Relaxed crystal structures

GaO (Imm2), relaxed in HSE06:
{"group": "Imm2", "cell": {"a": 3.085, "b": 8.185, "c": 4.904}, "sites": [["Ga", "4d", 0, 0.1495, 0], ["O", "4d", 0, 0.2536, 0.3459]]}

GaO (P63/mmc), no spin, relaxed in HSE06:
{"group": "P6_3/mmc", "cell": {"a": 3.072, "c": 13.47}, "sites": [["Ga", "4f", "1/3", "2/3", 0.1574], ["O", "4f", "1/3", "2/3", 0.6056]]}

CdO (Pm-3m), relaxed in HSE06:
{"group": "Pm-3m", "cell": {"a": 2.887}, "sites": [["Cd", "1a", 0, 0, 0], ["O", "1b", 0.5, 0.5, 0.5]]}

Cd3GaO4 (Pmn21), relaxed in HSE06:
{"group": "Pmn2_1", "cell": {"a": 7.03, "b": 6.108, "c": 5.656}, "sites": [["Cd", "2a", 0, 0.1618, 0], ["Cd", "4b", 0.2477, 0.3331, 0.5004], ["Ga", "2a", 0, 0.8302, 0.496], ["O", "2a", 0, 0.1202, 0.6035], ["O", "2a", 0, 0.8285, 0.1651], ["O", "4b", 0.2196, 0.6871, 0.6037]]}

Ga3O3N (R-3m), relaxed in HSE06:
{"group": "R-3m", "cell": {"a": 5.84, "c": 14.552}, "sites": [["Ga", "3a", 0, 0, 0], ["Ga", "6c", 0, 0, 0.363], ["Ga", "9d", 0.5, 0, 0.5], ["O", "18h", 0.1596, 0.8404, 0.0804], ["N", "6c", 0, 0, 0.2328]]}
